Relaxed structures: P63/mmc TaS2(0001) on P63/mmc V2AlC(0001)

3 cells of TaS2(0001) on 4 of V2AlC(0001), with [01-10] along [11-20]; the film is strained by +0.1% and +0.1% in the plane and −0.2% along its normal. The learned potential PET-MAD placed the film on the substrate, for up to three pairs of terminations. DFT then relaxed up to 6 Å on each side of the interface, with the rest of the substrate held and the rest of the film rigid, and the same atoms of each slab alone.

The interface (8 Al, 8 C, 12 S, 6 Ta and 16 V atoms), relaxed in r2SCAN+rVV10:
50
Lattice="5.7595 0 0 -2.8797 4.9878 0 0 0 35.84" pbc="T T F"
Al 0.002 1.667 6.822
Al 2.881 1.667 6.822
Al -1.438 4.161 6.822
Al 1.441 4.161 6.822
V 1.441 0.833 9.027
V 4.32 0.833 9.027
V 0.001 3.327 9.027
V 2.881 3.327 9.027
C 0 0.004 10.15
C 2.88 0.004 10.15
C -1.44 2.497 10.15
C 1.44 2.497 10.15
V 0 1.665 11.283
V 2.88 1.665 11.283
V -1.44 4.159 11.283
V 1.44 4.159 11.283
Al 1.44 0.831 13.431
Al 4.32 0.831 13.431
Al 0 3.325 13.431
Al 2.88 3.325 13.431
V 0.003 1.666 15.589
V 2.879 1.665 15.591
V -1.441 4.157 15.597
V 1.434 4.155 15.588
C 2.862 0.009 16.732
C -1.424 2.505 16.732
C 1.442 2.493 16.666
C 2.881 4.969 16.727
V 4.323 0.83 17.715
V 1.4 0.861 17.829
V 0.05 3.344 17.831
V 2.87 3.279 17.823
S 1.446 2.488 19.743
S -1.433 4.15 19.712
S 4.325 0.83 19.966
Ta 0.517 0.829 21.414
Ta 3.352 2.514 21.417
Ta 0.466 4.129 21.415
S 1.444 2.492 22.942
S -1.436 4.155 22.941
S 4.327 0.829 22.952
S 2.404 0.83 25.9
S -0.475 2.493 25.9
S 2.404 4.155 25.9
Ta 0.483 0.83 27.444
Ta 3.362 2.493 27.444
Ta 0.483 4.155 27.444
S 2.404 0.829 29.004
S -0.476 2.491 29.004
S 2.404 4.154 29.004

The strained slab of P63/mmc TaS2(0001) alone (12 S and 6 Ta atoms), relaxed in r2SCAN+rVV10:
18
Lattice="5.7595 0 0 -2.8797 4.9878 0 0 0 22.4" pbc="T T F"
S 4.317 0.82 6.612
S 1.438 2.483 6.612
S -1.443 4.146 6.612
Ta 0.475 0.819 8.168
Ta 3.356 2.481 8.168
Ta 0.475 4.143 8.168
S 4.318 0.823 9.715
S 1.439 2.486 9.716
S -1.442 4.149 9.716
S 2.392 0.826 12.684
S -0.488 2.489 12.684
S 2.392 4.151 12.684
Ta 0.47 0.826 14.228
Ta 3.35 2.489 14.228
Ta 0.47 4.152 14.228
S 2.391 0.825 15.788
S -0.488 2.487 15.788
S 2.391 4.15 15.788
